Relaxed structures from a DFT study of Bi on Ti's site at the I2 stacking fault on (0001) in Ti (P63/mmc)

They can include metastable forms and reference structures, such as a clean host or a free molecule. Learned potentials proposed many of the starting structures, and made any amorphous part.

A guest at one site (BiTi119), relaxed in r2SCAN:
120
Lattice="8.8077 -5.0851 0 0 10.1703 0 -1.468 -0.8475 23.2781" pbc="T T T"
Ti 5.871 -3.39 2.262
Ti 1.466 -0.847 2.264
Ti 4.406 -0.845 2.27
Ti 7.336 -0.847 2.269
Ti -0.001 1.693 2.264
Ti 2.936 1.695 2.262
Ti 5.873 1.691 2.268
Ti 1.471 4.238 2.27
Ti 4.401 4.241 2.268
Ti 7.34 4.238 2.265
Ti 0 6.779 2.262
Ti 2.934 6.777 2.269
Ti 4.385 -2.533 4.577
Ti 7.329 -2.54 4.581
Ti -0.001 0 4.602
Ti 2.942 0.008 4.582
Ti 5.872 0 4.592
Ti 1.478 2.544 4.582
Ti 7.342 2.533 4.581
Ti 4.421 2.553 4.576
Ti -0.001 5.064 4.577
Ti 2.935 5.085 4.592
Ti 5.865 5.092 4.581
Ti 1.464 7.618 4.581
Ti 5.816 -3.36 6.878
Ti 1.479 -0.856 6.852
Ti 7.339 -0.863 6.914
Ti 4.39 -0.843 6.914
Ti -0.002 1.709 6.852
Ti 2.99 1.726 6.877
Ti 5.882 1.703 6.913
Ti 1.465 4.223 6.914
Ti 4.416 4.243 6.913
Ti 7.325 4.229 6.853
Ti -0.001 6.717 6.878
Ti 2.923 6.787 6.914
Ti 7.296 -2.501 9.248
Ti 2.991 0.015 9.249
Ti 7.324 2.485 9.248
Ti 1.508 2.583 9.249
Ti 5.815 5.101 9.248
Ti 1.482 7.569 9.248
Ti 4.393 -2.538 9.272
Bi -0.001 -0.001 9.301
Ti 5.871 -0.001 9.255
Ti 4.412 2.547 9.272
Ti -0.001 5.074 9.272
Ti 2.935 5.085 9.255
Ti 5.901 -1.702 11.61
Ti 4.384 0.828 11.611
Ti 7.334 0.877 11.611
Ti 2.909 3.383 11.611
Ti 4.426 5.913 11.611
Ti 1.476 5.961 11.61
Ti 7.299 -4.212 11.702
Ti 2.997 -1.728 11.672
Ti 1.512 0.873 11.7
Ti 5.813 3.356 11.673
Ti 0.002 3.459 11.672
Ti 0.002 8.428 11.702
Ti 1.472 -0.848 13.947
Ti 0.002 1.699 13.947
Ti 7.337 4.236 13.947
Ti 5.862 -3.383 13.959
Ti 4.41 -0.842 13.971
Ti 7.334 -0.846 13.971
Ti 2.948 1.702 13.958
Ti 5.875 1.689 13.971
Ti 1.476 4.24 13.971
Ti 4.4 4.244 13.971
Ti 0.001 6.768 13.959
Ti 2.935 6.774 13.971
Ti 7.34 -4.237 16.293
Ti 2.934 -1.693 16.3
Ti 5.87 -1.694 16.292
Ti 1.469 0.848 16.293
Ti 4.407 0.849 16.292
Ti 7.341 0.845 16.292
Ti 0.001 3.387 16.3
Ti 2.939 3.392 16.292
Ti 5.875 3.392 16.301
Ti 1.468 5.93 16.292
Ti 4.402 5.935 16.292
Ti 0 8.476 16.293
Ti 5.873 -3.39 18.598
Ti 1.467 -0.846 18.601
Ti 4.403 -0.847 18.601
Ti 7.341 -0.849 18.601
Ti 0.001 1.694 18.601
Ti 2.935 1.695 18.598
Ti 5.873 1.695 18.6
Ti 1.468 4.237 18.601
Ti 4.404 4.238 18.6
Ti 7.341 4.238 18.601
Ti 0 6.781 18.598
Ti 2.935 6.782 18.601
Ti 7.339 -4.237 20.918
Ti 2.937 -1.695 20.92
Ti 5.871 -1.695 20.917
Ti 1.468 0.848 20.917
Ti 4.404 0.847 20.917
Ti 7.34 0.848 20.916
Ti 0 3.391 20.92
Ti 2.935 3.391 20.917
Ti 5.871 3.389 20.92
Ti 1.468 5.932 20.917
Ti 4.404 5.933 20.916
Ti 0 8.474 20.918
Ti 5.871 -3.39 23.23
Ti 1.468 -0.847 23.232
Ti 4.404 -0.848 23.231
Ti 7.339 -0.848 23.229
Ti 0 1.695 23.232
Ti 2.937 1.696 23.229
Ti 5.872 1.695 23.23
Ti 1.468 4.238 23.231
Ti 4.404 4.238 23.23
Ti 7.34 4.238 23.229
Ti 0 6.779 23.23
Ti 2.935 6.78 23.229

A guest at one site (BiTi119), relaxed in r2SCAN:
120
Lattice="8.8077 -5.0851 0 0 10.1703 0 -1.468 -0.8475 23.2781" pbc="T T T"
Ti 5.872 -3.39 2.267
Ti 7.357 -0.858 2.268
Ti 1.462 -0.846 2.26
Ti 4.409 -0.845 2.26
Ti -0.001 1.689 2.26
Ti 2.935 1.695 2.289
Ti 5.874 1.689 2.26
Ti 1.473 4.241 2.26
Ti 4.4 4.243 2.26
Ti 7.322 4.227 2.267
Ti 0 6.781 2.267
Ti 2.936 6.8 2.268
Ti 2.935 -0.024 4.533
Ti 1.447 2.554 4.533
Ti 4.424 2.554 4.533
Ti 7.351 -2.561 4.575
Ti 4.414 -2.524 4.574
Ti -0.051 -0.03 4.56
Ti 5.921 -0.029 4.561
Ti 7.328 2.524 4.575
Ti 0.021 5.085 4.574
Ti 2.935 5.143 4.561
Ti 5.85 5.084 4.575
Ti 1.458 7.647 4.575
Ti 5.871 -3.39 6.921
Ti 1.402 -0.876 6.915
Ti 4.468 -0.877 6.914
Ti 7.391 -0.878 6.929
Ti -0.058 1.652 6.915
Ti 5.928 1.653 6.914
Ti 7.287 4.207 6.929
Ti 1.474 4.308 6.914
Ti 4.395 4.307 6.914
Ti -0.001 6.78 6.921
Ti 2.935 6.84 6.929
Bi 2.935 1.694 6.958
Ti 7.354 -2.567 9.284
Ti 4.415 -2.518 9.284
Ti -0.067 -0.039 9.301
Ti 2.935 -0.047 9.336
Ti 5.936 -0.038 9.3
Ti 7.323 2.518 9.283
Ti 1.427 2.565 9.336
Ti 4.443 2.565 9.336
Ti 0.027 5.082 9.284
Ti 5.842 5.083 9.283
Ti 2.935 5.16 9.3
Ti 1.454 7.652 9.284
Ti 7.34 -4.232 11.637
Ti 2.936 -1.7 11.619
Ti 5.869 -1.696 11.637
Ti 1.465 0.846 11.604
Ti 4.406 0.847 11.603
Ti 7.34 0.852 11.637
Ti -0.004 3.393 11.619
Ti 2.936 3.393 11.603
Ti 5.877 3.393 11.618
Ti 1.465 5.93 11.637
Ti 4.408 5.931 11.637
Ti 0.005 8.473 11.637
Ti 5.872 -3.389 13.97
Ti 1.469 -0.846 13.963
Ti 4.404 -0.846 13.963
Ti 7.341 -0.848 13.968
Ti 0.002 1.695 13.963
Ti 2.936 1.695 13.952
Ti 5.871 1.696 13.963
Ti 1.469 4.237 13.963
Ti 4.404 4.236 13.963
Ti 7.339 4.237 13.967
Ti 0.001 6.78 13.97
Ti 2.936 6.782 13.968
Ti 7.341 -4.238 16.287
Ti 2.936 -1.695 16.285
Ti 5.872 -1.694 16.288
Ti 1.47 0.849 16.282
Ti 4.404 0.849 16.281
Ti 7.339 0.848 16.288
Ti 0 3.391 16.285
Ti 2.937 3.39 16.281
Ti 5.873 3.391 16.286
Ti 1.469 5.932 16.288
Ti 4.404 5.932 16.288
Ti 0.001 8.477 16.287
Ti 5.872 -3.391 18.596
Ti 1.468 -0.848 18.594
Ti 4.402 -0.846 18.593
Ti 7.342 -0.847 18.596
Ti 0 1.696 18.594
Ti 2.938 1.696 18.593
Ti 5.871 1.693 18.594
Ti 1.469 4.235 18.593
Ti 4.402 4.238 18.594
Ti 7.341 4.238 18.595
Ti -0.001 6.781 18.596
Ti 2.937 6.782 18.596
Ti 7.341 -4.237 20.913
Ti 2.936 -1.695 20.913
Ti 5.872 -1.695 20.909
Ti 1.468 0.848 20.906
Ti 4.404 0.848 20.913
Ti 7.34 0.848 20.913
Ti 0 3.39 20.913
Ti 2.936 3.39 20.913
Ti 5.872 3.39 20.909
Ti 1.468 5.932 20.909
Ti 4.404 5.932 20.913
Ti 0.001 8.476 20.913
Ti 5.87 -3.388 23.222
Ti 4.408 -0.85 23.22
Ti 1.468 -0.841 23.221
Ti 7.337 -0.847 23.222
Ti 0.005 1.692 23.221
Ti 2.931 1.692 23.222
Ti 5.874 1.697 23.221
Ti 1.468 4.242 23.22
Ti 4.407 4.238 23.221
Ti 7.336 4.235 23.221
Ti 0.001 6.778 23.222
Ti 2.935 6.778 23.222

A guest at one site (BiTi119), relaxed in r2SCAN:
120
Lattice="8.8077 -5.0851 0 0 10.1703 0 -1.468 -0.8475 23.2781" pbc="T T T"
Ti 5.824 -3.362 2.246
Ti 1.493 -0.862 2.202
Ti 0 1.724 2.202
Ti 2.984 1.723 2.245
Ti 7.314 4.223 2.202
Ti 0 6.725 2.246
Ti 7.331 -0.87 2.263
Ti 4.388 -0.829 2.264
Ti 5.896 1.699 2.263
Ti 1.476 4.215 2.264
Ti 4.419 4.256 2.263
Ti 2.912 6.784 2.263
Ti 4.364 -2.521 4.595
Ti 7.285 -2.524 4.592
Bi -0.001 0 4.6
Ti 2.978 0.038 4.592
Ti 5.871 0 4.592
Ti 7.351 2.487 4.592
Ti 1.522 2.56 4.592
Ti 4.442 2.565 4.595
Ti -0.001 5.04 4.595
Ti 2.935 5.085 4.592
Ti 5.829 5.123 4.592
Ti 1.457 7.571 4.592
Ti 7.332 -0.874 6.942
Ti 4.384 -0.83 6.942
Ti 5.896 1.702 6.942
Ti 1.474 4.211 6.942
Ti 4.422 4.256 6.942
Ti 2.909 6.787 6.942
Ti 5.823 -3.364 6.965
Ti 1.494 -0.864 6.994
Ti -0.001 1.726 6.994
Ti 2.983 1.722 6.964
Ti 7.311 4.221 6.995
Ti -0.002 6.725 6.965
Ti 4.387 -2.535 9.275
Ti 7.338 -2.548 9.287
Ti -0.001 0 9.262
Ti 2.932 0.002 9.286
Ti 5.87 -0.001 9.267
Ti 1.468 2.538 9.286
Ti 7.342 2.543 9.287
Ti 4.417 2.55 9.276
Ti -0.002 5.067 9.275
Ti 2.934 5.084 9.267
Ti 5.874 5.087 9.287
Ti 1.462 7.629 9.287
Ti 7.34 -4.238 11.632
Ti 2.935 -1.693 11.634
Ti 5.866 -1.69 11.621
Ti 1.469 0.848 11.632
Ti 7.341 0.839 11.621
Ti 4.413 0.853 11.621
Ti 0.002 3.388 11.634
Ti 2.945 3.395 11.621
Ti 5.875 3.392 11.635
Ti 1.469 5.925 11.621
Ti 4.397 5.938 11.621
Ti 0 8.476 11.632
Ti 5.871 -3.389 13.953
Ti 1.469 -0.846 13.961
Ti 4.405 -0.846 13.955
Ti 7.339 -0.848 13.956
Ti 0.002 1.695 13.961
Ti 2.938 1.697 13.953
Ti 5.874 1.694 13.955
Ti 1.47 4.238 13.955
Ti 4.404 4.24 13.955
Ti 7.342 4.239 13.962
Ti 0.001 6.779 13.953
Ti 2.936 6.78 13.956
Ti 7.34 -4.235 16.282
Ti 2.938 -1.694 16.282
Ti 5.872 -1.696 16.279
Ti 1.468 0.848 16.282
Ti 4.405 0.847 16.279
Ti 7.34 0.85 16.279
Ti 0.002 3.391 16.282
Ti 2.936 3.392 16.279
Ti 5.87 3.389 16.283
Ti 1.467 5.933 16.279
Ti 4.407 5.932 16.279
Ti 0.002 8.474 16.282
Ti 5.871 -3.39 18.589
Ti 1.469 -0.847 18.591
Ti 4.404 -0.847 18.587
Ti 7.34 -0.848 18.585
Ti 0.001 1.696 18.591
Ti 2.937 1.696 18.585
Ti 5.871 1.694 18.59
Ti 1.469 4.238 18.587
Ti 4.403 4.237 18.59
Ti 7.339 4.237 18.585
Ti 0 6.779 18.589
Ti 2.936 6.78 18.585
Ti 7.34 -4.242 20.901
Ti 2.94 -1.698 20.904
Ti 5.873 -1.691 20.903
Ti 4.4 0.846 20.904
Ti 7.34 0.843 20.902
Ti 1.473 0.85 20.903
Ti -0.001 3.395 20.904
Ti 2.933 3.388 20.904
Ti 5.875 3.392 20.902
Ti 1.472 5.931 20.903
Ti 4.4 5.935 20.902
Ti -0.003 8.478 20.901
Ti 5.863 -3.391 23.214
Ti 7.34 -0.87 23.224
Ti 1.472 -0.84 23.215
Ti 4.404 -0.848 23.223
Ti 0.009 1.695 23.215
Ti 2.956 1.706 23.225
Ti 5.876 1.687 23.215
Ti 1.468 4.237 23.223
Ti 4.399 4.246 23.215
Ti 7.34 4.238 23.238
Ti -0.005 6.773 23.214
Ti 2.917 6.791 23.224

A guest at one site (BiTi119), relaxed in r2SCAN:
120
Lattice="8.8077 -5.0851 0 0 10.1703 0 -1.468 -0.8475 23.2781" pbc="T T T"
Ti 5.871 -3.39 2.28
Ti 1.415 -0.866 2.28
Ti 4.455 -0.866 2.279
Ti 7.376 -0.869 2.278
Ti -0.042 1.659 2.28
Bi 2.935 1.695 2.277
Ti 5.912 1.659 2.279
Ti 7.303 4.216 2.278
Ti 1.478 4.291 2.279
Ti 4.393 4.291 2.279
Ti -0.001 6.78 2.28
Ti 2.935 6.823 2.278
Ti 7.354 -2.559 4.609
Ti 4.409 -2.522 4.609
Ti -0.049 -0.028 4.631
Ti 5.919 -0.028 4.631
Ti 7.323 2.526 4.609
Ti 0.021 5.079 4.609
Ti 2.935 5.14 4.631
Ti 5.849 5.079 4.609
Ti 1.461 7.648 4.609
Ti 2.935 -0.03 4.67
Ti 1.442 2.557 4.67
Ti 4.428 2.557 4.67
Ti 5.871 -3.391 6.935
Ti 7.357 -0.859 6.939
Ti 1.458 -0.847 6.943
Ti 4.411 -0.847 6.944
Ti -0.005 1.686 6.943
Ti 2.935 1.694 6.918
Ti 5.875 1.686 6.943
Ti 1.472 4.244 6.944
Ti 4.398 4.245 6.943
Ti 7.321 4.227 6.939
Ti -0.001 6.78 6.935
Ti 2.935 6.801 6.939
Ti 4.406 -2.549 9.276
Ti 7.332 -2.541 9.275
Ti -0.001 -0.001 9.282
Ti 2.935 0.002 9.281
Ti 5.872 -0.001 9.282
Ti 1.47 2.541 9.281
Ti 4.402 2.541 9.28
Ti 7.346 2.543 9.276
Ti -0.005 5.09 9.276
Ti 2.935 5.086 9.282
Ti 5.875 5.09 9.276
Ti 1.465 7.621 9.275
Ti 7.341 -4.237 11.618
Ti 2.937 -1.694 11.617
Ti 5.872 -1.695 11.619
Ti 1.47 0.849 11.62
Ti 4.404 0.849 11.619
Ti 7.34 0.848 11.618
Ti 0.001 3.391 11.617
Ti 2.937 3.389 11.619
Ti 5.874 3.391 11.619
Ti 1.469 5.933 11.619
Ti 4.405 5.933 11.618
Ti 0.001 8.476 11.618
Ti 1.47 -0.85 13.95
Ti 4.403 -0.847 13.949
Ti 7.342 -0.846 13.95
Ti -0.001 1.698 13.95
Ti 5.873 1.695 13.95
Ti 1.468 4.236 13.949
Ti 4.405 4.239 13.95
Ti 7.343 4.24 13.949
Ti 2.938 6.781 13.95
Ti 5.873 -3.391 13.95
Ti 2.939 1.697 13.953
Ti 0 6.782 13.95
Ti 7.34 -4.237 16.276
Ti 2.937 -1.695 16.275
Ti 5.873 -1.695 16.272
Ti 1.468 0.847 16.271
Ti 4.406 0.848 16.276
Ti 7.341 0.848 16.275
Ti 0.001 3.391 16.275
Ti 2.937 3.391 16.276
Ti 5.873 3.391 16.271
Ti 1.469 5.934 16.272
Ti 4.405 5.933 16.275
Ti 0.001 8.475 16.276
Ti 5.869 -3.387 18.581
Ti 1.468 -0.844 18.578
Ti 4.409 -0.85 18.578
Ti 7.336 -0.846 18.581
Ti 0.003 1.693 18.578
Ti 2.932 1.693 18.578
Ti 5.875 1.698 18.581
Ti 1.468 4.243 18.578
Ti 4.408 4.239 18.581
Ti 7.335 4.235 18.579
Ti 0.001 6.776 18.581
Ti 2.935 6.776 18.581
Ti 7.335 -4.246 20.897
Ti 2.945 -1.694 20.897
Ti 5.892 -1.707 20.908
Ti 1.467 0.847 20.921
Ti 4.409 0.839 20.897
Ti 7.34 0.848 20.908
Ti 0.005 3.398 20.897
Ti 2.931 3.398 20.897
Ti 5.852 3.379 20.908
Ti 4.404 5.932 20.908
Ti 1.468 5.956 20.908
Ti -0.009 8.476 20.897
Ti 2.945 -3.366 23.22
Ti 5.888 -3.411 23.22
Ti 1.467 -0.878 23.159
Ti 4.45 -0.874 23.199
Ti -0.027 1.71 23.159
Ti 2.961 1.71 23.159
Ti 5.855 1.674 23.22
Ti -1.442 4.233 23.22
Ti 4.377 4.233 23.22
Ti 7.293 4.21 23.199
Ti 1.468 4.291 23.199
Ti -0.01 6.805 23.22

A guest at one site (BiTi119), relaxed in r2SCAN:
120
Lattice="8.8077 -5.0851 0 0 10.1703 0 -1.468 -0.8475 23.2781" pbc="T T T"
Ti 5.824 -3.363 2.316
Ti 7.331 -0.871 2.295
Ti 4.387 -0.829 2.294
Ti 2.984 1.723 2.316
Ti 5.897 1.7 2.294
Ti 1.476 4.214 2.294
Ti 4.42 4.257 2.294
Ti 0 6.725 2.316
Ti 2.911 6.785 2.295
Ti 1.494 -0.863 2.355
Ti 0 1.725 2.355
Ti 7.313 4.222 2.356
Ti 4.383 -2.531 4.605
Ti 7.329 -2.543 4.614
Ti 0 0 4.59
Ti 2.941 0.008 4.614
Ti 5.87 0 4.604
Ti 1.477 2.543 4.614
Ti 7.344 2.532 4.614
Ti 4.424 2.554 4.605
Ti -0.001 5.061 4.605
Ti 2.935 5.084 4.604
Ti 5.865 5.094 4.614
Ti 1.462 7.619 4.614
Ti 5.867 -3.388 6.942
Ti 4.408 -0.85 6.94
Ti 1.465 -0.847 6.94
Ti 7.339 -0.843 6.94
Ti -0.001 1.692 6.94
Ti 2.939 1.697 6.941
Ti 5.866 1.692 6.94
Ti 1.467 4.242 6.94
Ti 4.398 4.234 6.94
Ti 7.341 4.238 6.94
Ti -0.001 6.775 6.942
Ti 2.94 6.777 6.94
Ti 4.405 -2.544 9.271
Ti 7.34 -2.544 9.268
Ti -0.001 0 9.271
Ti 2.935 -0.001 9.267
Ti 5.871 -0.001 9.271
Ti 1.467 2.542 9.267
Ti 4.4 2.54 9.271
Ti 7.338 2.542 9.267
Ti -0.001 5.086 9.271
Ti 2.935 5.085 9.271
Ti 5.871 5.084 9.267
Ti 1.467 7.628 9.268
Ti 7.34 -4.237 11.611
Ti 2.937 -1.695 11.612
Ti 5.873 -1.694 11.613
Ti 1.468 0.848 11.61
Ti 4.405 0.848 11.613
Ti 7.34 0.85 11.613
Ti 0.001 3.391 11.612
Ti 2.936 3.391 11.613
Ti 5.873 3.391 11.613
Ti 1.47 5.933 11.613
Ti 4.406 5.932 11.613
Ti 0.001 8.475 11.611
Ti 5.873 -3.39 13.944
Ti 1.469 -0.847 13.944
Ti 4.405 -0.847 13.943
Ti 7.341 -0.847 13.942
Ti 0.001 1.695 13.944
Ti 2.937 1.696 13.942
Ti 5.872 1.695 13.945
Ti 1.469 4.238 13.943
Ti 4.404 4.238 13.945
Ti 7.341 4.238 13.939
Ti 0.001 6.781 13.944
Ti 2.937 6.781 13.942
Ti 7.341 -4.241 16.265
Ti 2.94 -1.696 16.268
Ti 5.873 -1.691 16.267
Ti 4.402 0.846 16.267
Ti 7.34 0.844 16.264
Ti 1.473 0.85 16.265
Ti 0.001 3.394 16.268
Ti 2.934 3.389 16.267
Ti 5.875 3.392 16.266
Ti 1.472 5.932 16.267
Ti 4.401 5.935 16.264
Ti -0.002 8.478 16.265
Ti 5.864 -3.391 18.574
Ti 7.34 -0.869 18.583
Ti 1.471 -0.84 18.575
Ti 4.404 -0.848 18.585
Ti 0.008 1.694 18.575
Ti 2.955 1.706 18.584
Ti 5.877 1.688 18.575
Ti 1.468 4.238 18.585
Ti 4.4 4.245 18.575
Ti 7.341 4.238 18.598
Ti -0.005 6.774 18.574
Ti 2.917 6.791 18.583
Ti 7.34 -4.209 20.843
Ti 5.847 3.376 20.843
Ti 0.024 8.461 20.843
Ti 2.919 -1.676 20.902
Ti 5.863 -1.719 20.902
Ti 7.34 0.793 20.882
Ti 1.515 0.875 20.882
Ti 4.429 0.852 20.902
Ti 0.008 3.366 20.902
Ti 2.953 3.409 20.902
Ti 1.443 5.937 20.902
Ti 4.357 5.96 20.882
Ti 5.82 -3.373 23.234
Ti 7.34 -0.89 23.234
Ti 1.508 -0.811 23.234
Ti 4.404 -0.848 23.234
Ti 5.883 1.642 23.234
Ti 0.052 1.712 23.234
Ti 2.973 1.716 23.235
Ti 1.468 4.238 23.234
Bi 7.34 4.238 23.239
Ti 4.364 4.274 23.234
Ti -0.011 6.727 23.234
Ti 2.899 6.801 23.234
